Relaxed structures from a DFT study of HI adsorbed on Si-terminated tetragonal MoSi2(112) precovered with 14.5 O per nm²

They can include metastable forms and reference structures, such as a clean host or a free molecule. Learned potentials proposed many of the starting structures, and made any amorphous part.

A slab (HIMo24O18Si60), relaxed in rev-vdW-DF2 with the first 48 atoms held:
104
Lattice="12.8556 0 0 -3.222 9.6417 0 0 0 27.5" pbc="T T F"
Si 3.178 3.18 6
Si 9.606 3.18 6
Si -0.039 6.394 6
Si 6.389 6.394 6
Si 3.172 9.608 6
Si 9.6 9.608 6
Si 5.609 2.397 6.673
Si 12.036 2.397 6.673
Si 2.392 5.611 6.673
Si 8.82 5.611 6.673
Si -0.825 8.825 6.673
Si 5.603 8.825 6.673
Mo 1.581 1.583 7.321
Mo 8.009 1.583 7.321
Mo 4.793 4.797 7.321
Mo 11.22 4.797 7.321
Mo 1.576 8.011 7.321
Mo 8.004 8.011 7.321
Si 3.982 0.769 7.968
Si 10.41 0.769 7.968
Si 0.765 3.983 7.968
Si 7.193 3.983 7.968
Si 3.977 7.197 7.968
Si 10.404 7.197 7.968
Si 3.196 3.199 8.641
Si 9.624 3.199 8.641
Si -0.02 6.413 8.641
Si 6.407 6.413 8.641
Si 3.191 9.627 8.641
Si 9.619 9.627 8.641
Mo 5.597 2.385 9.289
Mo 12.024 2.385 9.289
Mo 2.38 5.599 9.289
Mo 8.808 5.599 9.289
Mo -0.836 8.813 9.289
Mo 5.591 8.813 9.289
Si 1.57 1.571 9.937
Si 7.997 1.571 9.937
Si 4.781 4.785 9.937
Si 11.209 4.785 9.937
Si 1.564 7.999 9.937
Si 7.992 7.999 9.937
Si 4 0.787 10.609
Si 10.428 0.787 10.609
Si 0.784 4.001 10.609
Si 7.212 4.001 10.609
Si 3.995 7.215 10.609
Si 10.423 7.215 10.609
Mo 3.201 3.208 11.178
Mo -0.034 6.433 11.183
Mo 6.372 6.42 11.201
Mo 3.208 9.615 11.234
Mo 9.635 9.612 11.174
Mo 9.626 3.182 11.347
Si -0.755 2.317 11.95
Si 5.574 2.406 12.002
Si 2.378 5.577 11.953
Si 8.722 5.634 12.002
Si 5.622 8.731 12.084
Si -0.838 8.825 12.206
Si 8.171 1.418 12.487
Si 1.719 1.68 12.5
Si -1.56 4.902 12.515
Si 4.819 4.908 12.537
Si 8.097 8.047 12.46
Si 1.595 8.126 12.555
Mo 0.778 3.991 13.069
Mo 10.362 7.211 13.14
Mo 10.617 0.671 13.183
Mo 4.06 0.824 13.207
Mo 7.12 4.025 13.206
Mo 3.847 7.227 13.263
Si 9.587 3.056 13.919
O 8.059 2.155 14.054
O 12.469 0.731 14.564
O 0.407 5.509 14.618
Si 2.113 5.77 14.556
Si -0.274 2.431 14.719
O 8.859 4.311 14.729
Si 5.396 8.651 14.659
Si -2.574 9.065 14.752
O 3.763 2.65 14.917
O 10.861 2.556 14.889
Si 9.339 5.914 15.038
Si -0.982 6.459 14.994
O 5.417 7.022 15.024
O 6.656 9.541 15.012
Si 2.194 3.334 15.089
Si 5.415 3.257 15.098
Si 6.455 5.665 15.092
O 3.858 9.087 15.077
Si 5.725 0.481 15.185
Si 0.205 9.081 15.374
O 1.9 0.094 15.617
O 6.115 1.956 15.835
O 2.609 4.79 15.818
O 7.86 6.303 15.766
O 0.885 2.647 15.945
O -0.068 7.531 15.852
O 10.723 5.729 15.998
O 5.596 4.606 16.071
O 1.484 9.484 16.346
I 8.978 8.632 17.532
H 0.291 0.196 18.101

A slab (HIMo24O18Si60), relaxed in rev-vdW-DF2 with the first 48 atoms held:
104
Lattice="12.8556 0 0 -3.222 9.6417 0 0 0 27.5" pbc="T T F"
Si 3.178 3.18 6
Si 9.606 3.18 6
Si -0.039 6.394 6
Si 6.389 6.394 6
Si 3.172 9.608 6
Si 9.6 9.608 6
Si 5.609 2.397 6.673
Si 12.036 2.397 6.673
Si 2.392 5.611 6.673
Si 8.82 5.611 6.673
Si -0.825 8.825 6.673
Si 5.603 8.825 6.673
Mo 1.581 1.583 7.321
Mo 8.009 1.583 7.321
Mo 4.793 4.797 7.321
Mo 11.22 4.797 7.321
Mo 1.576 8.011 7.321
Mo 8.004 8.011 7.321
Si 3.982 0.769 7.968
Si 10.41 0.769 7.968
Si 0.765 3.983 7.968
Si 7.193 3.983 7.968
Si 3.977 7.197 7.968
Si 10.404 7.197 7.968
Si 3.196 3.199 8.641
Si 9.624 3.199 8.641
Si -0.02 6.413 8.641
Si 6.407 6.413 8.641
Si 3.191 9.627 8.641
Si 9.619 9.627 8.641
Mo 5.597 2.385 9.289
Mo 12.024 2.385 9.289
Mo 2.38 5.599 9.289
Mo 8.808 5.599 9.289
Mo -0.836 8.813 9.289
Mo 5.591 8.813 9.289
Si 1.57 1.571 9.937
Si 7.997 1.571 9.937
Si 4.781 4.785 9.937
Si 11.209 4.785 9.937
Si 1.564 7.999 9.937
Si 7.992 7.999 9.937
Si 4 0.787 10.609
Si 10.428 0.787 10.609
Si 0.784 4.001 10.609
Si 7.212 4.001 10.609
Si 3.995 7.215 10.609
Si 10.423 7.215 10.609
Mo 3.202 3.208 11.178
Mo -0.033 6.434 11.183
Mo 6.372 6.421 11.201
Mo 3.207 9.617 11.233
Mo 9.635 9.612 11.176
Mo 9.627 3.181 11.347
Si -0.756 2.314 11.957
Si 5.575 2.409 12.008
Si 2.378 5.577 11.969
Si 8.725 5.634 11.994
Si 5.616 8.732 12.088
Si -0.827 8.82 12.182
Si 8.17 1.426 12.494
Si 1.717 1.683 12.502
Si -1.558 4.899 12.518
Si 4.819 4.911 12.537
Si 8.097 8.047 12.459
Si 1.595 8.128 12.559
Mo 0.774 3.987 13.068
Mo 10.369 7.209 13.124
Mo 10.608 0.67 13.187
Mo 4.054 0.828 13.205
Mo 7.123 4.034 13.204
Mo 3.845 7.229 13.264
Si 9.589 3.078 13.925
O 8.068 2.172 14.06
O 12.442 0.71 14.595
O 0.409 5.496 14.634
Si 2.111 5.793 14.609
Si -2.509 9.116 14.588
Si -0.283 2.42 14.727
O 8.867 4.34 14.726
Si 5.39 8.657 14.676
O 3.772 2.636 14.888
O 10.855 2.56 14.894
Si -0.976 6.47 14.992
O 5.402 7.024 15.012
O 3.846 9.105 15.042
O 6.652 9.546 15.015
Si 2.196 3.311 15.061
Si 5.417 3.266 15.088
Si 6.453 5.677 15.092
Si 9.33 5.953 15.053
Si 5.713 0.497 15.173
Si 0.186 9.107 15.377
O 1.848 0.049 15.642
O 6.12 1.967 15.823
O 2.622 4.748 15.806
O 7.846 6.328 15.752
O -0.033 7.54 15.822
O 0.893 2.634 15.927
O 10.716 5.781 16.009
O 5.587 4.613 16.066
O 1.465 9.524 16.349
I 3.113 7.268 18.032
H 4.029 5.936 18.243

A slab (HIMo24O18Si60), relaxed in rev-vdW-DF2 with the first 48 atoms held:
104
Lattice="12.8556 0 0 -3.222 9.6417 0 0 0 27.5" pbc="T T F"
Si 3.178 3.18 6
Si 9.606 3.18 6
Si -0.039 6.394 6
Si 6.389 6.394 6
Si 3.172 9.608 6
Si 9.6 9.608 6
Si 5.609 2.397 6.673
Si 12.036 2.397 6.673
Si 2.392 5.611 6.673
Si 8.82 5.611 6.673
Si -0.825 8.825 6.673
Si 5.603 8.825 6.673
Mo 1.581 1.583 7.321
Mo 8.009 1.583 7.321
Mo 4.793 4.797 7.321
Mo 11.22 4.797 7.321
Mo 1.576 8.011 7.321
Mo 8.004 8.011 7.321
Si 3.982 0.769 7.968
Si 10.41 0.769 7.968
Si 0.765 3.983 7.968
Si 7.193 3.983 7.968
Si 3.977 7.197 7.968
Si 10.404 7.197 7.968
Si 3.196 3.199 8.641
Si 9.624 3.199 8.641
Si -0.02 6.413 8.641
Si 6.407 6.413 8.641
Si 3.191 9.627 8.641
Si 9.619 9.627 8.641
Mo 5.597 2.385 9.289
Mo 12.024 2.385 9.289
Mo 2.38 5.599 9.289
Mo 8.808 5.599 9.289
Mo -0.836 8.813 9.289
Mo 5.591 8.813 9.289
Si 1.57 1.571 9.937
Si 7.997 1.571 9.937
Si 4.781 4.785 9.937
Si 11.209 4.785 9.937
Si 1.564 7.999 9.937
Si 7.992 7.999 9.937
Si 4 0.787 10.609
Si 10.428 0.787 10.609
Si 0.784 4.001 10.609
Si 7.212 4.001 10.609
Si 3.995 7.215 10.609
Si 10.423 7.215 10.609
Mo 3.201 3.207 11.178
Mo -0.033 6.433 11.182
Mo 6.371 6.421 11.203
Mo 3.208 9.617 11.236
Mo 9.636 9.612 11.176
Mo 9.626 3.18 11.344
Si -0.754 2.315 11.951
Si 5.572 2.407 12.006
Si 2.378 5.575 11.956
Si 8.722 5.635 11.995
Si 5.621 8.733 12.091
Si -0.826 8.819 12.184
Si 8.169 1.426 12.494
Si 1.718 1.681 12.502
Si -1.559 4.898 12.515
Si 4.819 4.909 12.54
Si 8.096 8.05 12.464
Si 1.594 8.128 12.561
Mo 0.776 3.988 13.068
Mo 10.368 7.209 13.125
Mo 10.616 0.678 13.188
Mo 4.054 0.825 13.212
Mo 7.12 4.031 13.204
Mo 3.843 7.229 13.262
Si 9.584 3.079 13.917
O 8.066 2.169 14.061
O 12.45 0.711 14.601
O 0.398 5.5 14.616
Si 2.101 5.777 14.56
Si -2.499 9.116 14.588
Si -0.272 2.421 14.726
O 8.865 4.339 14.722
Si 5.387 8.648 14.672
O 10.858 2.547 14.869
O 3.763 2.654 14.911
Si -0.982 6.469 14.995
O 5.4 7.018 15.022
O 6.642 9.546 15.027
Si 2.197 3.341 15.089
Si 5.412 3.264 15.099
Si 6.452 5.673 15.102
Si 9.329 5.949 15.055
O 3.846 9.085 15.076
Si 5.714 0.48 15.197
Si 0.196 9.091 15.397
O 1.862 0.052 15.636
O 6.114 1.959 15.819
O 2.61 4.797 15.814
O 7.846 6.328 15.752
O -0.037 7.527 15.834
O 0.894 2.646 15.936
O 10.714 5.773 16.008
O 5.593 4.607 16.072
O 1.472 9.502 16.365
H 9.692 1.041 16.814
I 9.193 1.879 18.126

A slab (HIMo24O18Si60), relaxed in rev-vdW-DF2 with the first 48 atoms held:
104
Lattice="12.8556 0 0 -3.222 9.6417 0 0 0 27.5" pbc="T T F"
Si 3.178 3.18 6
Si 9.606 3.18 6
Si -0.039 6.394 6
Si 6.389 6.394 6
Si 3.172 9.608 6
Si 9.6 9.608 6
Si 5.609 2.397 6.673
Si 12.036 2.397 6.673
Si 2.392 5.611 6.673
Si 8.82 5.611 6.673
Si -0.825 8.825 6.673
Si 5.603 8.825 6.673
Mo 1.581 1.583 7.321
Mo 8.009 1.583 7.321
Mo 4.793 4.797 7.321
Mo 11.22 4.797 7.321
Mo 1.576 8.011 7.321
Mo 8.004 8.011 7.321
Si 3.982 0.769 7.968
Si 10.41 0.769 7.968
Si 0.765 3.983 7.968
Si 7.193 3.983 7.968
Si 3.977 7.197 7.968
Si 10.404 7.197 7.968
Si 3.196 3.199 8.641
Si 9.624 3.199 8.641
Si -0.02 6.413 8.641
Si 6.407 6.413 8.641
Si 3.191 9.627 8.641
Si 9.619 9.627 8.641
Mo 5.597 2.385 9.289
Mo 12.024 2.385 9.289
Mo 2.38 5.599 9.289
Mo 8.808 5.599 9.289
Mo -0.836 8.813 9.289
Mo 5.591 8.813 9.289
Si 1.57 1.571 9.937
Si 7.997 1.571 9.937
Si 4.781 4.785 9.937
Si 11.209 4.785 9.937
Si 1.564 7.999 9.937
Si 7.992 7.999 9.937
Si 4 0.787 10.609
Si 10.428 0.787 10.609
Si 0.784 4.001 10.609
Si 7.212 4.001 10.609
Si 3.995 7.215 10.609
Si 10.423 7.215 10.609
Mo 3.182 3.197 11.19
Mo 9.619 3.21 11.201
Mo -0.011 6.422 11.208
Mo 6.427 6.398 11.2
Mo 9.614 9.639 11.176
Mo 3.166 9.611 11.251
Si -0.904 8.819 11.905
Si 5.551 2.345 12.019
Si 2.385 5.571 11.992
Si 5.653 8.747 12.005
Si 12.009 2.364 12.088
Si 8.843 5.614 12.057
Si 1.63 1.661 12.504
Si 8.107 1.685 12.483
Si 4.905 4.804 12.469
Si -1.565 4.926 12.516
Si 8.09 8.15 12.476
Si 1.787 7.894 12.707
Mo 3.915 0.689 13.144
Mo 0.746 4.015 13.111
Mo 10.432 0.802 13.209
Mo 7.239 3.94 13.165
Mo 4.101 7.065 13.178
Mo -2.431 7.32 13.189
O 1.083 8.452 14.191
Si 4.462 9.068 14.377
Si 3.676 2.631 14.5
Si -0.638 8.752 14.586
O 2.638 3.915 14.726
Si 8.117 5.648 14.684
O -2.381 9.023 14.745
O 8.062 7.297 14.759
O 6.686 0.606 14.945
O 10.415 2.653 14.852
O -0.956 7.044 14.867
O 6.079 9.441 14.94
Si 12.325 0.372 15.043
Si 6.635 2.285 15.002
Si -0.768 3.163 14.989
Si 0.013 5.606 14.973
Si 2.872 5.651 15.015
Si 8.931 3.398 15.081
O 6.543 5.189 15.057
Si 5.271 6.318 15.333
O 5.036 2.627 15.5
O -0.083 1.824 15.719
O 9.192 4.954 15.723
O 1.426 6.055 15.729
Si 7.119 8.36 15.705
O -0.788 4.519 15.978
O 7.886 2.58 16.099
O 4.059 5.601 16.203
O 6.093 7.336 16.435
O 8.295 9.255 16.356
H 4.222 0.855 16.85
I 0.096 9.204 17.309

A slab (Mo24O18Si60), relaxed in rev-vdW-DF2 with the first 48 atoms held:
102
Lattice="12.8556 0 0 -3.222 9.6417 0 0 0 27.5" pbc="T T F"
Si 3.178 3.18 6
Si 9.606 3.18 6
Si -0.039 6.394 6
Si 6.389 6.394 6
Si 3.172 9.608 6
Si 9.6 9.608 6
Si 5.609 2.397 6.673
Si 12.036 2.397 6.673
Si 2.392 5.611 6.673
Si 8.82 5.611 6.673
Si -0.825 8.825 6.673
Si 5.603 8.825 6.673
Mo 1.581 1.583 7.321
Mo 8.009 1.583 7.321
Mo 4.793 4.797 7.321
Mo 11.22 4.797 7.321
Mo 1.576 8.011 7.321
Mo 8.004 8.011 7.321
Si 3.982 0.769 7.968
Si 10.41 0.769 7.968
Si 0.765 3.983 7.968
Si 7.193 3.983 7.968
Si 3.977 7.197 7.968
Si 10.404 7.197 7.968
Si 3.196 3.199 8.641
Si 9.624 3.199 8.641
Si -0.02 6.413 8.641
Si 6.407 6.413 8.641
Si 3.191 9.627 8.641
Si 9.619 9.627 8.641
Mo 5.597 2.385 9.289
Mo 12.024 2.385 9.289
Mo 2.38 5.599 9.289
Mo 8.808 5.599 9.289
Mo -0.836 8.813 9.289
Mo 5.591 8.813 9.289
Si 1.57 1.571 9.937
Si 7.997 1.571 9.937
Si 4.781 4.785 9.937
Si 11.209 4.785 9.937
Si 1.564 7.999 9.937
Si 7.992 7.999 9.937
Si 4 0.787 10.609
Si 10.428 0.787 10.609
Si 0.784 4.001 10.609
Si 7.212 4.001 10.609
Si 3.995 7.215 10.609
Si 10.423 7.215 10.609
Mo 3.182 3.195 11.184
Mo 9.622 3.209 11.198
Mo -0.014 6.422 11.212
Mo 6.427 6.4 11.197
Mo 9.616 9.639 11.176
Mo 3.162 9.613 11.251
Si -0.909 8.819 11.898
Si 5.545 2.346 12.032
Si 2.392 5.562 11.99
Si 8.844 5.599 12.041
Si 5.645 8.752 12.006
Si 12.012 2.364 12.091
Si 1.635 1.669 12.506
Si 8.107 1.687 12.482
Si 4.915 4.802 12.466
Si -1.567 4.925 12.522
Si 8.08 8.155 12.467
Si 1.802 7.877 12.692
Mo 0.745 4.021 13.114
Mo 3.915 0.692 13.167
Mo 10.432 0.802 13.207
Mo 7.247 3.938 13.164
Mo 4.11 7.057 13.176
Mo 10.398 7.319 13.196
O 1.068 8.408 14.159
Si 4.461 9.052 14.391
Si -0.674 8.708 14.452
Si 3.683 2.605 14.585
O 2.65 3.904 14.733
Si 8.126 5.637 14.692
O -2.392 9.019 14.734
O 10.422 2.648 14.843
O 8.083 7.287 14.758
O 6.687 0.604 14.923
O -0.957 7.048 14.906
O 6.082 9.43 14.935
Si 12.324 0.373 15.044
Si 6.645 2.28 15.017
Si -0.765 3.165 14.991
Si 0.011 5.611 15
Si 2.88 5.638 15.023
Si 8.94 3.389 15.084
O 6.552 5.183 15.054
Si 5.28 6.308 15.335
O 5.07 2.671 15.505
O -0.075 1.824 15.707
O 9.2 4.942 15.728
O 1.436 6.047 15.73
Si 7.129 8.353 15.701
O -0.788 4.512 15.986
O 7.905 2.563 16.099
O 4.069 5.595 16.204
O 6.108 7.326 16.428
O 8.295 9.258 16.35
